Relaxed surfaces of MoSi2 (Fddd)

Miller indices refer to the conventional cell with roughly a = 8.0 Å, b = 4.6 Å, c = 8.7 Å. A slab's termination, or an adsorbate's site, needn't be the most stable one. Unless it was free, the lattice is the bulk crystal's, which may come from another functional.

A (001) slab (4 Mo and 8 Si atoms), relaxed in r2SCAN:
12
Lattice="4.5753 0 0 2.2876 3.9957 0 0 0 21.1298" pbc="T T F"
Si 3.488 0.64 7.241
Si 3.375 3.356 7.241
Mo 1.144 1.998 7.45
Mo 0 0 9.516
Si 2.308 1.264 9.46
Si 4.555 2.732 9.46
Mo 3.431 1.998 11.613
Si 1.124 0.734 11.67
Si 5.739 3.262 11.67
Mo 2.288 0 13.68
Si 4.518 1.358 13.889
Si 2.345 2.637 13.889

A (001) slab with C added as an adsorbate (1 C, 12 Mo and 24 Si atoms), relaxed in r2SCAN with the first 18 atoms held:
37
Lattice="6.8629 3.9957 0 -6.8629 3.9957 0 0 0 21.1298" pbc="T T F"
Si -1.087 0.64 5.991
Si -1.201 3.356 5.991
Si 3.375 3.356 5.991
Si -3.375 4.635 5.991
Si 1.201 4.635 5.991
Si 1.087 7.352 5.991
Mo -3.431 1.998 6.2
Mo 1.144 1.998 6.2
Mo -1.144 5.993 6.2
Si -4.595 2.732 8.21
Si -0.02 2.732 8.21
Si 4.555 2.732 8.21
Si -4.555 5.26 8.21
Si 0.02 5.26 8.21
Si 4.595 5.26 8.21
Mo 0 0 8.266
Mo -2.288 3.996 8.266
Mo 2.288 3.996 8.266
Si 1.134 0.731 10.434
Mo -1.14 2.004 10.371
Si -3.41 3.261 10.421
Si 1.152 3.267 10.436
Si -1.166 4.732 10.421
Si 3.397 4.728 10.405
Mo -3.436 5.988 10.371
Mo 1.143 5.994 10.358
Si -1.111 7.26 10.406
Mo 4.573 3.997 12.41
Mo -4.502 3.977 12.48
Mo -0.079 4.017 12.481
Si -0.02 1.285 12.647
Si 2.304 2.713 12.648
Si 2.213 5.328 12.614
Si 0.07 6.661 12.614
Si -2.28 2.408 12.693
Si -2.305 5.586 12.7
C -2.284 3.995 13.483

A (001) slab with C added as an adsorbate (1 C, 12 Mo and 24 Si atoms), relaxed in r2SCAN with the first 18 atoms held:
37
Lattice="6.8629 3.9957 0 -6.8629 3.9957 0 0 0 21.1298" pbc="T T F"
Si -1.087 0.64 5.991
Si -1.201 3.356 5.991
Si 3.375 3.356 5.991
Si -3.375 4.635 5.991
Si 1.201 4.635 5.991
Si 1.087 7.352 5.991
Mo -3.431 1.998 6.2
Mo 1.144 1.998 6.2
Mo -1.144 5.993 6.2
Si -4.595 2.732 8.21
Si -0.02 2.732 8.21
Si 4.555 2.732 8.21
Si -4.555 5.26 8.21
Si 0.02 5.26 8.21
Si 4.595 5.26 8.21
Mo 0 0 8.266
Mo -2.288 3.996 8.266
Mo 2.288 3.996 8.266
Si 1.124 0.733 10.423
Mo -1.147 2.002 10.365
Si -3.416 3.281 10.431
Si 1.166 3.257 10.423
Si -1.155 4.704 10.431
Si 3.407 4.75 10.404
Mo -3.425 5.984 10.365
Mo 1.146 5.991 10.357
Si -1.116 7.23 10.403
Mo 4.577 3.99 12.399
Mo 0.057 3.942 12.485
Mo -4.626 4.039 12.484
Si -2.304 2.634 12.644
Si -2.267 5.347 12.645
Si 2.252 5.381 12.622
Si 0.04 6.595 12.622
Si -0.219 1.19 12.692
Si 2.512 2.789 12.693
C 1.137 2.005 13.481

A (001) slab with O added as an adsorbate (12 Mo, 1 O and 24 Si atoms), relaxed in r2SCAN with the first 18 atoms held:
37
Lattice="6.8629 3.9957 0 -6.8629 3.9957 0 0 0 21.1298" pbc="T T F"
Si -1.087 0.64 5.991
Si -1.201 3.356 5.991
Si 3.375 3.356 5.991
Si -3.375 4.635 5.991
Si 1.201 4.635 5.991
Si 1.087 7.352 5.991
Mo -3.431 1.998 6.2
Mo 1.144 1.998 6.2
Mo -1.144 5.993 6.2
Si -4.595 2.732 8.21
Si -0.02 2.732 8.21
Si 4.555 2.732 8.21
Si -4.555 5.26 8.21
Si 0.02 5.26 8.21
Si 4.595 5.26 8.21
Mo 0 0 8.266
Mo -2.288 3.996 8.266
Mo 2.288 3.996 8.266
Mo 1.139 5.983 10.344
Si 1.117 0.725 10.426
Mo -1.136 2.02 10.361
Si -3.412 3.255 10.419
Si 1.157 3.262 10.419
Si -1.151 4.712 10.413
Si 3.411 4.73 10.4
Mo -3.433 5.978 10.407
Si -1.123 7.246 10.403
Mo -4.586 3.974 12.445
Mo 4.622 4.071 12.4
Mo 0.028 4.04 12.47
Si -0.019 1.386 12.634
Si -2.229 2.682 12.635
Si 2.294 5.388 12.605
Si 0.058 6.697 12.599
Si 2.379 2.772 12.692
Si -2.241 5.433 12.674
O -3.711 5.484 13.735

A (001) slab with O added as an adsorbate (12 Mo, 1 O and 24 Si atoms), relaxed in r2SCAN with the first 18 atoms held:
37
Lattice="6.8629 3.9957 0 -6.8629 3.9957 0 0 0 21.1298" pbc="T T F"
Si -1.087 0.64 5.991
Si -1.201 3.356 5.991
Si 3.375 3.356 5.991
Si -3.375 4.635 5.991
Si 1.201 4.635 5.991
Si 1.087 7.352 5.991
Mo -3.431 1.998 6.2
Mo 1.144 1.998 6.2
Mo -1.144 5.993 6.2
Si -4.595 2.732 8.21
Si -0.02 2.732 8.21
Si 4.555 2.732 8.21
Si -4.555 5.26 8.21
Si 0.02 5.26 8.21
Si 4.595 5.26 8.21
Mo 0 0 8.266
Mo -2.288 3.996 8.266
Mo 2.288 3.996 8.266
Si 1.128 0.729 10.415
Mo -1.143 2.012 10.364
Mo 3.431 1.998 10.419
Si -3.423 3.262 10.413
Si 1.135 3.286 10.398
Si -1.135 4.705 10.398
Si 3.423 4.73 10.413
Mo 1.143 5.979 10.364
Si -1.128 7.263 10.415
Mo -4.596 3.967 12.435
Mo 4.596 4.024 12.435
Mo 0 3.996 12.48
Si -0.031 1.327 12.617
Si -2.274 2.642 12.627
Si 2.27 2.702 12.611
Si -2.27 5.289 12.611
Si 2.274 5.349 12.627
Si 0.031 6.664 12.617
O 3.431 1.998 13.766

A (001) slab with O added as an adsorbate (12 Mo, 1 O and 24 Si atoms), relaxed in r2SCAN with the first 18 atoms held:
37
Lattice="6.8629 3.9957 0 -6.8629 3.9957 0 0 0 21.1298" pbc="T T F"
Si -1.087 0.64 5.991
Si -1.201 3.356 5.991
Si 3.375 3.356 5.991
Si -3.375 4.635 5.991
Si 1.201 4.635 5.991
Si 1.087 7.352 5.991
Mo -3.431 1.998 6.2
Mo 1.144 1.998 6.2
Mo -1.144 5.993 6.2
Si -4.595 2.732 8.21
Si -0.02 2.732 8.21
Si 4.555 2.732 8.21
Si -4.555 5.26 8.21
Si 0.02 5.26 8.21
Si 4.595 5.26 8.21
Mo 0 0 8.266
Mo -2.288 3.996 8.266
Mo 2.288 3.996 8.266
Mo -1.144 1.998 10.387
Si 1.172 3.242 10.414
Si -3.44 3.337 10.425
Si -5.71 4.654 10.425
Si -1.164 4.718 10.415
Si 3.403 4.75 10.414
Mo -3.431 5.953 10.378
Mo 1.143 6.034 10.378
Si -1.124 7.269 10.415
Mo 0.009 3.987 12.424
Mo 4.566 4.004 12.424
Si 2.349 2.694 12.622
Si 2.227 5.297 12.622
Si -2.294 5.39 12.636
Si 0.006 6.597 12.636
Si -0.064 1.361 12.652
Si -2.223 2.635 12.652
Mo -4.575 3.996 12.996
O -4.575 3.996 14.686
